Relaxed point defects in Sr5Bi3N (I4/mcm)

Each is one defect in a periodic cell, named by the atoms that it adds and removes. Nearby atoms may have rearranged, and its site needn't be the most stable one. Unless it was free, the lattice is the bulk crystal's, which may come from another functional.

Kr in place of one Bi atom (Bi17KrN6Sr30, charge -3), relaxed in r2SCAN+rVV10:
54
Lattice="4.2926 4.2926 8.1658 -8.5851 8.5851 0 -12.8777 -4.2926 8.1658" pbc="T T T"
Sr -1.433 3.158 2.416
Sr -7.129 5.46 2.395
Sr -11.645 7.256 2.356
Sr -5.398 1.285 2.508
N -4.056 -0.001 4.063
Bi -8.538 0.06 4.061
N 0.004 4.07 4.099
Bi -4.292 4.296 4.099
N -8.567 4.537 4.059
Kr -8.569 8.589 4.146
N -4.515 8.578 4.103
Sr -14.037 7.256 5.497
Sr -11.637 1.324 5.578
Sr -7.283 3.16 5.572
Sr -3.141 1.443 5.735
Sr -1.272 5.413 5.66
Sr -10.041 5.454 5.707
Sr 1.33 3.082 5.807
Sr -5.429 7.15 5.802
Sr -8.61 0.026 7.838
Bi -1.318 2.9 8.145
Bi -15.985 5.466 8.145
Bi -7.388 5.561 8.138
Bi -11.717 7.336 8.146
Bi -11.638 -1.228 8.187
Bi -5.57 1.153 8.155
Bi -14.114 1.298 8.154
Bi -9.867 3.024 8.17
Bi -18.314 3.199 8.191
Bi 1.393 5.601 8.198
Bi -2.921 7.266 8.178
Bi -5.527 9.858 8.155
Sr -12.898 4.256 8.47
Sr -4.28 4.282 8.458
Sr -8.604 8.565 8.606
Sr -3.045 1.298 10.701
Sr -7.365 2.967 10.715
Sr -9.892 5.536 10.717
Sr -18.362 5.767 10.663
Sr -5.511 7.4 10.716
Sr -11.569 1.158 10.78
Sr -15.998 2.962 10.805
Sr -14.212 7.317 10.762
Bi -8.59 8.569 12.145
N -8.599 4.29 12.235
N -12.879 8.589 12.234
Bi -8.568 0.006 12.331
Bi -12.935 4.247 12.257
Sr -5.551 1.341 13.71
Sr -11.538 7.313 13.706
Sr -9.874 3.037 13.784
Sr -15.972 5.519 13.76
Sr -8.542 0.038 15.879
Sr -12.843 4.277 16.027

Kr in place of one Bi atom (Bi17KrN6Sr30, charge -1), loosely relaxed in r2SCAN+rVV10:
54
Lattice="4.2926 4.2926 8.1658 -8.5851 8.5851 0 -12.8777 -4.2926 8.1658" pbc="T T T"
Sr -11.638 7.245 2.32
Sr -7.124 5.487 2.424
Sr -5.391 1.258 2.488
Sr -1.454 3.11 2.491
N -4.041 -0.025 4.031
Bi -8.528 0.052 4.076
N 0 4.05 4.145
Bi -4.297 4.29 4.085
N -8.578 4.544 4.069
Kr -8.578 8.589 4.148
N -4.525 8.558 4.092
Sr -11.593 1.333 5.526
Sr -7.265 3.136 5.504
Sr -14.028 7.222 5.457
Sr -10.078 5.494 5.645
Sr -3.117 1.444 5.682
Sr -1.281 5.402 5.688
Sr -5.492 7.119 5.73
Sr 1.309 3.061 5.848
Sr -8.553 0.005 7.824
Bi -1.338 2.87 8.149
Bi -11.808 7.423 8.139
Bi -5.522 9.7 8.124
Bi -11.717 -1.088 8.188
Bi -5.443 1.057 8.18
Bi -13.922 1.162 8.176
Bi -9.73 3.118 8.176
Bi -18.38 3.17 8.202
Bi -7.488 5.444 8.151
Bi -15.916 5.485 8.164
Bi 1.398 5.626 8.198
Bi -3.036 7.325 8.181
Sr -12.885 4.272 8.538
Sr -4.266 4.253 8.459
Sr -8.634 8.546 8.621
Sr -18.359 5.746 10.664
Sr -7.316 2.93 10.791
Sr -16.017 2.966 10.799
Sr -9.904 5.544 10.792
Sr -14.225 7.3 10.822
Sr -5.521 7.386 10.76
Sr -11.607 9.877 10.753
Sr -11.552 1.148 10.881
Bi -8.585 8.547 12.144
N -8.579 4.278 12.241
Bi -12.927 4.231 12.268
N -12.87 8.578 12.275
Bi -8.567 -0.008 12.356
Sr -15.975 5.509 13.747
Sr -11.535 7.322 13.746
Sr -5.526 1.31 13.755
Sr -9.88 3.014 13.765
Sr -8.565 0.007 15.87
Sr -12.85 4.277 16.063

Kr in place of one Bi atom (Bi17KrN6Sr30, charge +1, atomic moments summing to 1 μB), relaxed in r2SCAN+rVV10:
54
Lattice="4.2926 4.2926 8.1658 -8.5851 8.5851 0 -12.8777 -4.2926 8.1658" pbc="T T T"
Sr -1.486 3.067 2.449
Sr -7.082 5.55 2.471
Sr -11.56 7.214 2.466
Sr -5.4 1.307 2.618
N -3.982 0.02 4.073
Bi -8.51 0.086 4.082
N -0.018 3.99 4.083
Bi -4.287 4.291 4.073
N -8.551 4.619 4.102
Kr -8.577 8.6 4.139
N -4.605 8.551 4.052
Sr -11.614 1.332 5.534
Sr -7.252 3.179 5.541
Sr -1.302 5.405 5.542
Sr -14.006 7.281 5.497
Sr -3.068 1.492 5.711
Sr 1.366 2.975 5.688
Sr -10.054 5.526 5.709
Sr -5.537 7.082 5.687
Sr -8.565 0.027 7.838
Bi -18.347 3.185 8.142
Bi -15.988 5.455 8.138
Bi -11.778 -1.107 8.155
Bi -13.971 1.131 8.153
Bi -5.418 1.101 8.179
Bi -1.181 3.029 8.172
Bi -9.753 3.122 8.182
Bi -7.467 5.478 8.182
Bi 1.262 5.464 8.158
Bi -11.778 7.482 8.158
Bi -3.162 7.46 8.157
Bi -5.39 9.682 8.157
Sr -12.897 4.269 8.482
Sr -4.284 4.298 8.525
Sr -8.605 8.552 8.689
Sr -18.404 5.757 10.614
Sr -11.577 1.132 10.817
Sr -16.048 2.958 10.781
Sr -7.332 2.953 10.78
Sr -9.923 5.549 10.784
Sr -14.209 7.321 10.79
Sr -5.509 7.419 10.849
Sr -11.597 9.905 10.776
Bi -12.958 4.218 12.242
N -8.599 4.287 12.24
N -12.869 8.597 12.249
Bi -8.577 8.581 12.179
Bi -8.58 -0.005 12.307
Sr -15.996 5.511 13.637
Sr -5.541 1.34 13.702
Sr -9.905 3.012 13.713
Sr -11.536 7.319 13.704
Sr -8.549 0.025 15.791
Sr -12.878 4.284 15.986

Kr in place of one Bi atom (Bi17KrN6Sr30, charge +3), relaxed in r2SCAN+rVV10:
54
Lattice="4.2926 4.2926 8.1658 -8.5851 8.5851 0 -12.8777 -4.2926 8.1658" pbc="T T T"
Sr -1.508 3.024 2.454
Sr -7.06 5.586 2.487
Sr -11.516 7.201 2.536
Sr -5.412 1.31 2.67
Kr -8.602 8.585 4.044
N -3.956 0.035 4.096
Bi -8.497 0.094 4.093
N -0.036 3.959 4.059
Bi -4.286 4.294 4.08
N -8.526 4.65 4.11
N -4.641 8.535 4.052
Sr -11.613 1.325 5.524
Sr -7.252 3.182 5.542
Sr -1.301 5.406 5.501
Sr -13.999 7.306 5.507
Sr 1.377 2.924 5.617
Sr -3.026 1.508 5.704
Sr -10.044 5.551 5.703
Sr -5.576 7.068 5.675
Sr -8.562 0.033 7.835
Bi -11.81 -1.127 8.146
Bi -18.289 3.224 8.117
Bi 1.141 5.34 8.132
Bi -16.058 5.404 8.148
Bi -13.993 1.105 8.15
Bi -5.394 1.124 8.187
Bi -9.693 3.187 8.181
Bi -1.049 3.15 8.196
Bi -7.51 5.413 8.21
Bi -11.754 7.519 8.172
Bi -3.176 7.47 8.154
Bi -5.384 9.679 8.164
Sr -12.903 4.274 8.489
Sr -4.28 4.312 8.564
Sr -8.582 8.549 8.719
Sr -18.427 5.751 10.618
Sr -11.596 1.122 10.815
Sr -3.009 1.335 10.803
Sr -16.066 2.962 10.779
Sr -7.325 2.954 10.796
Sr -9.934 5.547 10.802
Sr -14.198 7.328 10.798
Sr -5.476 7.435 10.887
Bi -12.972 4.206 12.237
N -8.604 4.285 12.246
N -12.865 8.607 12.245
Bi -8.569 8.591 12.188
Bi -8.591 -0.013 12.299
Sr -16.015 5.488 13.609
Sr -5.539 1.353 13.691
Sr -9.915 3.009 13.686
Sr -11.539 7.322 13.696
Sr -8.545 -0.002 15.775
Sr -12.898 4.288 15.939

Kr in place of one Bi atom (Bi17KrN6Sr30, charge -2, atomic moments summing to 0.5 μB), relaxed in r2SCAN+rVV10:
54
Lattice="4.2926 4.2926 8.1658 -8.5851 8.5851 0 -12.8777 -4.2926 8.1658" pbc="T T T"
Sr -1.468 3.108 2.446
Sr -7.136 5.473 2.4
Sr -11.611 7.223 2.433
Sr -5.421 1.297 2.565
N -4.04 0.009 4.086
Bi -8.529 0.065 4.073
N -0.012 4.049 4.08
Bi -4.296 4.301 4.085
N -8.576 4.541 4.07
Kr -8.566 8.596 4.135
N -4.53 8.582 4.086
Sr -11.614 1.325 5.547
Sr -14.017 7.263 5.543
Sr -7.282 3.169 5.58
Sr -1.295 5.429 5.604
Sr -3.121 1.458 5.742
Sr 1.358 3.034 5.726
Sr -10.048 5.458 5.709
Sr -5.464 7.145 5.768
Sr -8.574 0.03 7.83
Bi -5.541 9.815 8.147
Bi -11.731 -1.168 8.169
Bi -14.029 1.191 8.167
Bi -5.511 1.183 8.15
Bi -1.21 3.014 8.152
Bi -18.397 3.131 8.157
Bi -9.828 3.055 8.169
Bi -15.921 5.52 8.151
Bi -7.396 5.52 8.167
Bi 1.273 5.506 8.178
Bi -2.968 7.277 8.17
Bi -11.691 7.408 8.154
Sr -12.892 4.284 8.484
Sr -4.28 4.283 8.462
Sr -8.601 8.558 8.613
Sr -18.343 5.756 10.619
Sr -7.345 2.97 10.725
Sr -9.899 5.542 10.738
Sr -5.512 7.4 10.729
Sr -11.618 9.883 10.716
Sr -11.57 1.154 10.788
Sr -16.041 2.986 10.758
Sr -14.203 7.337 10.755
Bi -12.941 4.243 12.25
N -8.6 4.284 12.236
N -12.87 8.6 12.246
Bi -8.592 8.567 12.15
Bi -8.571 0.008 12.332
Sr -5.534 1.325 13.74
Sr -11.552 7.335 13.738
Sr -9.885 3.026 13.754
Sr -15.976 5.519 13.752
Sr -8.562 0.001 15.87
Sr -12.861 4.287 16.029

Kr in place of one Bi atom (Bi17KrN6Sr30, atomic moments summing to 0.5 μB), relaxed in r2SCAN+rVV10:
54
Lattice="4.2926 4.2926 8.1658 -8.5851 8.5851 0 -12.8777 -4.2926 8.1658" pbc="T T T"
Sr -1.475 3.065 2.467
Sr -7.106 5.527 2.476
Sr -11.579 7.197 2.468
Sr -5.414 1.277 2.6
N -4.003 -0.003 4.078
Bi -8.514 0.065 4.079
N -0.008 4.004 4.097
Bi -4.291 4.278 4.078
N -8.57 4.575 4.108
Kr -8.579 8.588 4.146
N -4.57 8.555 4.061
Sr -11.604 1.322 5.546
Sr -14.014 7.245 5.514
Sr -7.281 3.17 5.584
Sr -1.288 5.412 5.573
Sr -3.076 1.469 5.71
Sr 1.371 2.983 5.703
Sr -10.047 5.481 5.737
Sr -5.526 7.085 5.69
Sr -8.558 0.017 7.835
Bi -18.39 3.123 8.15
Bi -11.782 -1.135 8.177
Bi -13.98 1.113 8.168
Bi -5.419 1.099 8.178
Bi -9.811 3.048 8.184
Bi -1.188 3.034 8.175
Bi -15.924 5.501 8.158
Bi -7.403 5.509 8.191
Bi 1.257 5.45 8.17
Bi -3.155 7.434 8.168
Bi -11.763 7.481 8.164
Bi -5.39 9.667 8.156
Sr -12.894 4.262 8.518
Sr -4.293 4.281 8.507
Sr -8.6 8.531 8.666
Sr -18.36 5.745 10.603
Sr -11.554 1.13 10.818
Sr -16.046 2.973 10.754
Sr -7.332 2.957 10.752
Sr -9.899 5.524 10.761
Sr -14.205 7.308 10.801
Sr -5.526 7.378 10.833
Sr -11.606 9.889 10.781
N -8.587 4.275 12.239
Bi -8.584 8.558 12.166
Bi -8.57 -0.007 12.337
Bi -12.943 4.219 12.265
N -12.867 8.586 12.272
Sr -5.522 1.32 13.749
Sr -9.894 3.013 13.73
Sr -15.97 5.515 13.667
Sr -11.547 7.32 13.751
Sr -8.539 0.002 15.831
Sr -12.879 4.286 16.022

Kr in place of one Bi atom (Bi17KrN6Sr30, charge +2, atomic moments summing to 0.5 μB), relaxed in r2SCAN+rVV10:
54
Lattice="4.2926 4.2926 8.1658 -8.5851 8.5851 0 -12.8777 -4.2926 8.1658" pbc="T T T"
Sr -1.507 3.028 2.437
Sr -7.067 5.582 2.454
Sr -11.499 7.188 2.532
Sr -5.384 1.31 2.671
N -4.66 8.548 4.03
N -3.916 0.035 4.099
Bi -8.49 0.107 4.093
N -0.034 3.935 4.059
Bi -4.279 4.296 4.059
N -8.544 4.681 4.106
Kr -8.59 8.597 4.13
Sr -11.612 1.336 5.533
Sr -7.238 3.218 5.529
Sr -1.304 5.406 5.485
Sr -13.971 7.297 5.522
Sr 1.403 2.911 5.606
Sr -3.005 1.527 5.706
Sr -10.057 5.573 5.709
Sr -5.574 7.071 5.661
Sr -8.531 0.047 7.835
Bi -11.809 -1.134 8.137
Bi -18.395 3.145 8.103
Bi 1.155 5.347 8.126
Bi -15.928 5.521 8.133
Bi -5.414 9.64 8.135
Bi -13.988 1.111 8.157
Bi -5.365 1.159 8.171
Bi -9.692 3.195 8.18
Bi -1.039 3.158 8.193
Bi -7.51 5.417 8.217
Bi -3.185 7.448 8.151
Bi -11.725 7.556 8.17
Sr -12.888 4.288 8.486
Sr -4.273 4.325 8.555
Sr -8.576 8.55 8.735
Sr -18.402 5.748 10.549
Sr -16.084 2.979 10.74
Sr -11.589 1.102 10.815
Sr -7.311 2.951 10.814
Sr -9.936 5.566 10.827
Sr -14.205 7.336 10.796
Sr -11.587 9.919 10.823
Sr -5.49 7.452 10.88
Bi -12.966 4.211 12.237
Bi -8.568 8.589 12.201
Bi -8.584 -0.006 12.287
N -8.597 4.291 12.252
N -12.861 8.608 12.261
Sr -16.018 5.495 13.608
Sr -5.531 1.335 13.733
Sr -9.907 3.007 13.691
Sr -11.546 7.34 13.744
Sr -8.559 -0.02 15.759
Sr -12.917 4.291 15.96
